Relaxed surfaces of PtNi9 (P4/m)

Miller indices refer to the conventional cell with roughly a = 5.6 Å, c = 3.5 Å. A slab's termination, or an adsorbate's site, needn't be the most stable one. Unless it was free, the lattice is the bulk crystal's, which may come from another functional.

A (211) slab (45 Ni and 5 Pt atoms, net moment 37.8 μB), relaxed in r2SCAN:
50
Lattice="6.6205 0 0 2.8364 8.1909 0 0 0 22.4641" pbc="T T F"
Ni 4.288 0.876 7.145
Pt 7.565 6.547 7.101
Ni 5.145 7.341 7.144
Ni 0.017 0.029 7.173
Ni 1.863 1.674 7.16
Ni 6.146 2.467 7.189
Ni 3.789 3.285 7.205
Ni 1.425 4.062 7.181
Ni 5.642 4.884 7.181
Ni 3.338 5.707 7.186
Pt 2.836 0.546 9.187
Ni 7.046 1.356 9.158
Ni 4.751 2.212 9.19
Ni 2.384 3.053 9.162
Ni 6.605 3.838 9.162
Ni 4.254 4.645 9.191
Ni 1.905 5.452 9.199
Ni 6.132 6.239 9.2
Ni 3.752 7.07 9.188
Ni 8.073 7.917 9.204
Ni 5.65 1.053 11.235
Pt 7.565 2.732 11.232
Ni 5.156 3.549 11.198
Ni 2.86 4.41 11.23
Ni 7.112 5.237 11.204
Ni 4.713 6.022 11.191
Ni 8.983 6.827 11.232
Ni 1.397 0.226 11.26
Ni 3.353 1.914 11.266
Ni 6.633 7.632 11.273
Ni 6.604 0.011 13.265
Ni 4.255 0.819 13.273
Ni 1.904 1.625 13.303
Ni 6.125 2.41 13.302
Ni 3.758 3.251 13.274
Ni 1.463 4.107 13.306
Pt 5.673 4.917 13.277
Ni 3.273 5.737 13.26
Ni 7.593 6.584 13.276
Ni 5.214 7.415 13.264
Ni 2.867 0.579 15.283
Ni 7.085 1.401 15.284
Ni 4.72 2.178 15.259
Ni 2.363 2.997 15.275
Ni 6.646 3.789 15.304
Ni 4.222 4.587 15.319
Ni 8.492 5.434 15.291
Ni 6.2 6.313 15.32
Ni 8.008 7.947 15.278
Pt 3.781 7.107 15.363

A (211) slab with Ni20 beyond the crystal's formula (47 Ni and 3 Pt atoms, net moment 38.5 μB), relaxed in r2SCAN:
50
Lattice="6.6205 0 0 2.8364 8.1909 0 0 0 22.4641" pbc="T T F"
Ni 4.306 0.829 7.17
Ni 1.863 1.681 7.163
Ni 6.146 2.469 7.196
Ni 3.789 3.288 7.205
Ni 8.033 4.11 7.208
Ni 5.668 4.917 7.206
Ni 3.304 5.726 7.216
Ni 7.568 6.544 7.217
Ni 5.183 7.322 7.171
Ni 9.452 8.18 7.201
Pt 2.839 0.542 9.188
Ni 7.044 1.353 9.16
Ni 4.751 2.213 9.191
Ni 2.383 3.056 9.163
Ni 6.605 3.845 9.167
Ni 4.255 4.651 9.194
Ni 1.894 5.466 9.2
Ni 6.152 6.243 9.199
Ni 3.751 7.068 9.199
Ni 8.069 7.895 9.199
Ni 5.645 1.059 11.235
Pt 7.565 2.732 11.232
Ni 5.156 3.548 11.197
Ni 2.864 4.404 11.229
Ni 7.112 5.237 11.202
Ni 4.709 6.024 11.202
Ni 8.983 6.827 11.232
Ni 1.397 0.226 11.262
Ni 3.353 1.915 11.267
Ni 6.637 7.63 11.262
Ni 4.254 0.813 13.27
Ni 1.904 1.618 13.297
Ni 6.127 2.407 13.301
Ni 3.759 3.25 13.273
Ni 1.465 4.11 13.304
Pt 5.671 4.921 13.277
Ni 3.277 5.759 13.265
Ni 7.595 6.586 13.265
Ni 5.194 7.411 13.265
Ni 9.452 8.188 13.264
Ni 3.778 7.11 15.247
Ni 8.042 7.928 15.248
Ni 2.841 0.547 15.258
Ni 0.477 1.353 15.256
Ni 4.72 2.175 15.259
Ni 2.363 2.994 15.268
Ni 6.646 3.782 15.301
Ni 4.204 4.634 15.295
Ni 8.514 5.474 15.263
Ni 6.162 6.332 15.293

A (211) slab with Ni7Pt beyond the crystal's formula (52 Ni and 6 Pt atoms, net moment 43.8 μB), relaxed in r2SCAN:
58
Lattice="6.6205 0 0 2.8364 8.1909 0 0 0 24.5073" pbc="T T F"
Pt 7.535 6.562 7.148
Ni 1.783 1.712 7.196
Ni 6.133 2.479 7.242
Ni 8.005 4.089 7.187
Ni 5.616 4.862 7.199
Ni 3.309 5.678 7.198
Ni 5.096 7.276 7.175
Ni 2.863 8.179 7.226
Ni 3.756 3.293 7.253
Pt 2.874 0.554 9.114
Ni 7.044 1.347 9.176
Ni 4.744 2.194 9.189
Ni 2.379 3.041 9.176
Ni 6.594 3.836 9.183
Ni 4.248 4.636 9.207
Ni 1.893 5.459 9.22
Ni 6.122 6.25 9.221
Ni 3.748 7.072 9.201
Ni 8.066 7.926 9.219
Ni 1.415 0.229 11.241
Ni 5.649 1.053 11.228
Pt 7.566 2.733 11.234
Ni 5.154 3.543 11.202
Ni 2.857 4.409 11.22
Ni 7.11 5.238 11.207
Ni 4.71 6.021 11.191
Ni 2.368 6.827 11.245
Ni 3.353 1.908 11.259
Ni 6.628 7.632 11.256
Ni 3.264 5.739 13.248
Ni 6.609 0.016 13.251
Ni 4.25 0.82 13.263
Ni 1.907 1.626 13.316
Ni 6.127 2.41 13.301
Ni 3.76 3.239 13.287
Ni 1.464 4.104 13.305
Pt 5.672 4.915 13.273
Ni 7.589 6.595 13.279
Ni 5.203 7.419 13.267
Ni 2.869 0.575 15.306
Ni 0.495 1.398 15.286
Ni 4.724 2.188 15.287
Ni 2.369 3.012 15.301
Ni 6.644 3.811 15.324
Ni 4.238 4.606 15.331
Ni 8.494 5.454 15.319
Ni 6.194 6.301 15.331
Ni 8.008 7.912 15.288
Pt 3.744 7.093 15.394
Ni 1.521 0.371 17.333
Ni 3.309 1.97 17.31
Ni 1.002 2.785 17.308
Ni 5.233 3.558 17.32
Ni 2.862 4.354 17.254
Ni 7.105 5.168 17.265
Ni 4.835 5.936 17.312
Ni 6.591 7.659 17.281
Pt 5.703 1.085 17.36

A (211) slab with Pt20 beyond the crystal's formula (27 Ni and 23 Pt atoms, net moment 24.4 μB), relaxed in r2SCAN:
50
Lattice="6.6205 0 0 2.8364 8.1909 0 0 0 22.4641" pbc="T T F"
Pt 4.3 0.772 6.032
Pt 1.828 1.642 6.035
Pt 5.203 7.426 6.731
Pt 2.842 8.187 6.942
Pt 6.118 2.399 6.964
Pt 3.726 3.11 6.965
Pt 8.012 4.033 7.004
Pt 7.546 6.573 6.999
Pt 5.639 4.896 7.059
Pt 3.298 5.686 7.076
Pt 2.851 0.547 9.112
Ni 7.046 1.342 9.151
Ni 4.75 2.21 9.218
Ni 2.388 3.045 9.191
Ni 6.59 3.84 9.217
Ni 6.151 6.243 9.242
Ni 3.765 7.061 9.23
Ni 8.073 7.885 9.207
Ni 4.245 4.638 9.277
Ni 8.502 5.455 9.279
Ni 1.402 0.236 11.197
Ni 5.643 1.06 11.196
Ni 3.341 1.916 11.198
Pt 7.565 2.732 11.232
Ni 4.718 6.018 11.25
Ni 8.983 6.827 11.232
Ni 6.627 7.636 11.214
Ni 5.168 3.547 11.266
Ni 2.866 4.403 11.268
Ni 7.107 5.227 11.267
Ni 0.007 0.008 13.185
Ni 4.264 0.825 13.187
Ni 1.919 1.623 13.247
Ni 3.759 3.253 13.246
Ni 7.581 6.593 13.234
Ni 5.195 7.411 13.222
Ni 6.121 2.418 13.273
Ni 1.463 4.121 13.313
Ni 3.273 5.769 13.257
Pt 5.658 4.916 13.352
Pt 2.87 0.567 15.405
Pt 8.047 7.968 15.388
Pt 0.498 1.43 15.46
Pt 4.783 2.353 15.499
Pt 2.392 3.064 15.501
Pt 8.504 5.467 15.522
Pt 3.8 7.081 15.465
Pt 6.143 6.228 15.733
Pt 6.682 3.822 16.429
Pt 4.209 4.691 16.432
